Relaxed structures from a DFT study of the aqueous cleavage of the Si-N bond of Si(NH2)F2-NH2 (a cluster model of silicon nitride) by OH⁻; 3 further explicit waters

They can include metastable forms and fragments. Learned potentials proposed many of the starting structures.

The reactants' complex (2 F, 11 H, 2 N, 4 O and 1 Si atoms, charge -1, singlet), relaxed in B3LYP-D4 in a continuum of water:
20
pbc="F F F"
N 2.018 -0.031 -0.41
Si 1.652 -1.583 0.087
F 1.692 -2.73 -1.059
F 2.891 -2.068 1.013
N 0.124 -1.701 0.783
O -1.746 1.615 -0.025
O -2 -0.787 -1.115
O -0.898 0.703 2.25
O 0.228 2.031 -1.641
H 1.353 0.608 -0.862
H 2.981 0.287 -0.492
H -0.197 -0.958 1.419
H -0.266 -2.61 1.026
H -2.471 2.256 -0.01
H -1.996 0.147 -0.74
H -1.296 -1.222 -0.595
H -1.244 1.115 1.383
H -0.17 1.276 2.53
H -0.583 1.917 -1.03
H -0.071 1.733 -2.512

The products' complex (2 F, 11 H, 2 N, 4 O and 1 Si atoms, charge -1, singlet), relaxed in B3LYP-D4 in a continuum of water:
20
pbc="F F F"
N -0.159 -0.585 -2.069
Si 1.105 -0.078 -0.971
F 1.153 -1.692 -0.299
F 1.076 1.5 -1.66
N 0.135 -1.001 2.705
O -1.428 2.201 0.729
O 2.749 -0.178 -1.353
O 0.699 0.577 0.52
O -2.634 0.18 -0.88
H -0.249 -1.583 -2.249
H -1.271 3.013 0.225
H -0.512 -1.753 2.455
H -0.311 -0.471 3.458
H -1.783 -0.124 -1.295
H 3.133 -1.025 -1.086
H -0.59 1.67 0.634
H 0.958 -1.451 3.113
H 0.534 -0.062 1.275
H -0.252 -0.065 -2.939
H -2.349 0.927 -0.312

An intermediate (2 F, 11 H, 2 N, 4 O and 1 Si atoms, charge -1, singlet), relaxed in B3LYP-D4 in a continuum of water:
20
pbc="F F F"
N 1.344 0.423 -0.953
Si -0.353 0.324 -1.376
F -0.07 -1.094 -2.31
F -0.643 1.778 -0.4
N -1.488 -0.556 -0.364
O 1.785 -0.493 1.673
O 0.191 1.775 2.232
O -0.454 -2.145 1.666
O -0.926 1.117 -2.753
H 1.707 1.357 -0.769
H 1.987 -0.075 -1.566
H -2.161 0.014 0.147
H -1.987 -1.307 -0.84
H 1.675 -0.219 0.719
H 0.788 0.996 2.175
H -0.158 1.848 1.32
H 1.081 -1.172 1.783
H -0.306 -3.018 1.272
H -1.202 2.026 -2.572
H -0.809 -1.578 0.915

An intermediate (2 F, 11 H, 2 N, 4 O and 1 Si atoms, charge -1, singlet), relaxed in B3LYP-D4 in a continuum of water:
20
pbc="F F F"
N 1.042 2.429 -0.395
Si -0.233 1.66 0.451
F -0.257 1.693 2.112
F -1.178 3.077 0.411
N 0.942 0.074 0.674
O -1.437 0.753 -0.213
O 1.08 -1.405 -1.988
O -0.657 -2.287 1.763
O -1.153 -1.776 -0.729
H 1.9 1.976 -0.695
H 0.936 3.361 -0.785
H 1.204 -0.358 -0.225
H 1.81 0.312 1.163
H 0.921 -0.739 -2.673
H 0.165 -1.592 -1.581
H 0.484 -0.668 1.224
H -1.397 -1.947 2.286
H -0.934 -2.155 0.792
H -1.915 -2.17 -1.176
H -1.322 -0.238 -0.415
